Relaxed structures: PtS2Cl2

A uniaxial stress strained PtS2Cl2 along [010]. Positive strain is tensile. Indices refer to the conventional cell of the ordered crystal (C2/m). The atoms and the rest of the lattice relaxed, so that the only stress is the imposed one.

PtS2Cl2 (C2/m), relaxed in rev-vdW-DF2 (VASP):
{"group": "C2/m", "cell": {"a": 13.372, "b": 3.612, "c": 4.343, "beta": 98.09}, "sites": [["Cl", "4i", 0.1665, 0, 0.2536], ["Pt", "2a", 0, 0, 0], ["S", "4i", 0.0554, 0.5, 0.6985]]}

PtS2Cl2 (C2/m), relaxed in vdW-DF3-opt2 (Quantum ESPRESSO):
{"group": "C2/m", "cell": {"a": 13.258, "b": 3.609, "c": 4.341, "beta": 97.97}, "sites": [["Cl", "4i", 0.1676, 0, 0.2547], ["Pt", "2a", 0, 0, 0], ["S", "4i", 0.0561, 0.5, 0.6991]]}

PtS2Cl2 (C2/m), relaxed in vdW-DF-cx (SIESTA):
{"group": "C2/m", "cell": {"a": 13.227, "b": 3.592, "c": 4.342, "beta": 97.34}, "sites": [["Cl", "4i", 0.1674, 0, 0.2529], ["Pt", "2a", 0, 0, 0], ["S", "4i", 0.0577, 0.5, 0.6957]]}

PtS2Cl2 (C2/m), +0.8% uniaxial strain along [010], relaxed in HSE06+D3 (VASP):
{"group": "C2/m", "cell": {"a": 13.827, "b": 3.612, "c": 4.298, "beta": 98.59}, "sites": [["Cl", "4i", 0.1603, 0, 0.2478], ["Pt", "2a", 0, 0, 0], ["S", "4i", 0.0513, 0.5, 0.7005]]}

PtS2Cl2 (C2/m), +0.8% uniaxial strain along [010], relaxed in rVV10 (our DFT code):
{"group": "C2/m", "cell": {"a": 13.319, "b": 3.686, "c": 4.399, "beta": 98.11}, "sites": [["Cl", "4i", 0.169, 0, 0.255], ["Pt", "2a", 0, 0, 0], ["S", "4i", 0.0556, 0.5, 0.6985]]}

PtS2Cl2 (C2/m), +0.8% uniaxial strain along [010], relaxed in r2SCAN+D3(BJ) (our DFT code):
{"group": "C2/m", "cell": {"a": 13.408, "b": 3.622, "c": 4.331, "beta": 98.38}, "sites": [["Cl", "4i", 0.1657, 0, 0.2515], ["Pt", "2a", 0, 0, 0], ["S", "4i", 0.0538, 0.5, 0.7]]}

PtS2Cl2 (C2/m), +0.8% uniaxial strain along [010], relaxed in vdW-DF3-opt2 (Quantum ESPRESSO):
{"group": "C2/m", "cell": {"a": 13.242, "b": 3.638, "c": 4.323, "beta": 97.81}, "sites": [["Cl", "4i", 0.1676, 0, 0.2554], ["Pt", "2a", 0, 0, 0], ["S", "4i", 0.056, 0.5, 0.6996]]}

PtS2Cl2 (C2/m), +0.8% uniaxial strain along [010], relaxed in vdW-DF-cx (SIESTA):
{"group": "C2/m", "cell": {"a": 13.213, "b": 3.62, "c": 4.324, "beta": 97.18}, "sites": [["Cl", "4i", 0.1674, 0, 0.2536], ["Pt", "2a", 0, 0, 0], ["S", "4i", 0.0576, 0.5, 0.6962]]}

PtS2Cl2 (C2/m), +1.6% uniaxial strain along [010], relaxed in HSE06+D3 (VASP):
{"group": "C2/m", "cell": {"a": 13.814, "b": 3.641, "c": 4.282, "beta": 98.46}, "sites": [["Cl", "4i", 0.1602, 0, 0.2485], ["Pt", "2a", 0, 0, 0], ["S", "4i", 0.0512, 0.5, 0.7011]]}

PtS2Cl2 (C2/m), +1.6% uniaxial strain along [010], relaxed in rVV10 (our DFT code):
{"group": "C2/m", "cell": {"a": 13.298, "b": 3.715, "c": 4.383, "beta": 97.95}, "sites": [["Cl", "4i", 0.169, 0, 0.2556], ["Pt", "2a", 0, 0, 0], ["S", "4i", 0.0555, 0.5, 0.6989]]}

PtS2Cl2 (C2/m), +1.6% uniaxial strain along [010], relaxed in r2SCAN+D3(BJ) (our DFT code):
{"group": "C2/m", "cell": {"a": 13.395, "b": 3.651, "c": 4.314, "beta": 98.24}, "sites": [["Cl", "4i", 0.1656, 0, 0.2522], ["Pt", "2a", 0, 0, 0], ["S", "4i", 0.0537, 0.5, 0.7006]]}

PtS2Cl2 (C2/m), +1.6% uniaxial strain along [010], relaxed in vdW-DF3-opt2 (Quantum ESPRESSO):
{"group": "C2/m", "cell": {"a": 13.225, "b": 3.667, "c": 4.306, "beta": 97.65}, "sites": [["Cl", "4i", 0.1675, 0, 0.2561], ["Pt", "2a", 0, 0, 0], ["S", "4i", 0.0559, 0.5, 0.7001]]}

PtS2Cl2 (C2/m), +1.6% uniaxial strain along [010], relaxed in vdW-DF-cx (SIESTA):
{"group": "C2/m", "cell": {"a": 13.199, "b": 3.649, "c": 4.307, "beta": 97.03}, "sites": [["Cl", "4i", 0.1673, 0, 0.2544], ["Pt", "2a", 0, 0, 0], ["S", "4i", 0.0575, 0.5, 0.6967]]}

PtS2Cl2 (C2/m), +2.4% uniaxial strain along [010], relaxed in HSE06+D3 (VASP):
{"group": "C2/m", "cell": {"a": 13.8, "b": 3.669, "c": 4.267, "beta": 98.34}, "sites": [["Cl", "4i", 0.1602, 0, 0.2493], ["Pt", "2a", 0, 0, 0], ["S", "4i", 0.0511, 0.5, 0.7017]]}

PtS2Cl2 (C2/m), +2.4% uniaxial strain along [010], relaxed in rVV10 (our DFT code):
{"group": "C2/m", "cell": {"a": 13.278, "b": 3.745, "c": 4.367, "beta": 97.78}, "sites": [["Cl", "4i", 0.169, 0, 0.2561], ["Pt", "2a", 0, 0, 0], ["S", "4i", 0.0554, 0.5, 0.6991]]}

PtS2Cl2 (C2/m), +2.4% uniaxial strain along [010], relaxed in r2SCAN+D3(BJ) (our DFT code):
{"group": "C2/m", "cell": {"a": 13.377, "b": 3.68, "c": 4.298, "beta": 98.08}, "sites": [["Cl", "4i", 0.1656, 0, 0.2527], ["Pt", "2a", 0, 0, 0], ["S", "4i", 0.0536, 0.5, 0.7009]]}

PtS2Cl2 (C2/m), +2.4% uniaxial strain along [010], relaxed in rev-vdW-DF2 (VASP):
{"group": "C2/m", "cell": {"a": 13.322, "b": 3.699, "c": 4.292, "beta": 97.61}, "sites": [["Cl", "4i", 0.1664, 0, 0.2556], ["Pt", "2a", 0, 0, 0], ["S", "4i", 0.055, 0.5, 0.6999]]}

PtS2Cl2 (C2/m), +2.4% uniaxial strain along [010], relaxed in vdW-DF3-opt2 (Quantum ESPRESSO):
{"group": "C2/m", "cell": {"a": 13.206, "b": 3.695, "c": 4.29, "beta": 97.48}, "sites": [["Cl", "4i", 0.1675, 0, 0.2567], ["Pt", "2a", 0, 0, 0], ["S", "4i", 0.0558, 0.5, 0.7005]]}

PtS2Cl2 (C2/m), +2.4% uniaxial strain along [010], relaxed in vdW-DF-cx (SIESTA):
{"group": "C2/m", "cell": {"a": 13.181, "b": 3.678, "c": 4.29, "beta": 96.87}, "sites": [["Cl", "4i", 0.1673, 0, 0.2552], ["Pt", "2a", 0, 0, 0], ["S", "4i", 0.0574, 0.5, 0.6972]]}

PtS2Cl2 (C2/m), +2.4% uniaxial strain along [010], other dimensions held, relaxed in HSE06+D3 (VASP):
{"group": "C2/m", "cell": {"a": 13.841, "b": 3.669, "c": 4.314, "beta": 98.71}, "sites": [["Cl", "4i", 0.1599, 0, 0.2501], ["Pt", "2a", 0, 0, 0], ["S", "4i", 0.0505, 0.5, 0.7028]]}

PtS2Cl2 (C2/m), +2.4% uniaxial strain along [010], other dimensions held, relaxed in rVV10 (our DFT code):
{"group": "C2/m", "cell": {"a": 13.338, "b": 3.745, "c": 4.416, "beta": 98.26}, "sites": [["Cl", "4i", 0.1684, 0, 0.2579], ["Pt", "2a", 0, 0, 0], ["S", "4i", 0.0548, 0.5, 0.7004]]}

PtS2Cl2 (C2/m), +2.4% uniaxial strain along [010], other dimensions held, relaxed in r2SCAN+D3(BJ) (our DFT code):
{"group": "C2/m", "cell": {"a": 13.424, "b": 3.68, "c": 4.348, "beta": 98.54}, "sites": [["Cl", "4i", 0.1651, 0, 0.2543], ["Pt", "2a", 0, 0, 0], ["S", "4i", 0.053, 0.5, 0.7021]]}

PtS2Cl2 (C2/m), +2.4% uniaxial strain along [010], other dimensions held, relaxed in vdW-DF3-opt2 (Quantum ESPRESSO):
{"group": "C2/m", "cell": {"a": 13.253, "b": 3.695, "c": 4.341, "beta": 97.95}, "sites": [["Cl", "4i", 0.167, 0, 0.2586], ["Pt", "2a", 0, 0, 0], ["S", "4i", 0.0552, 0.5, 0.7018]]}

PtS2Cl2 (C2/m), +2.4% uniaxial strain along [010], other dimensions held, relaxed in vdW-DF-cx (SIESTA):
{"group": "C2/m", "cell": {"a": 13.229, "b": 3.678, "c": 4.342, "beta": 97.34}, "sites": [["Cl", "4i", 0.1666, 0, 0.2574], ["Pt", "2a", 0, 0, 0], ["S", "4i", 0.0568, 0.5, 0.6986]]}
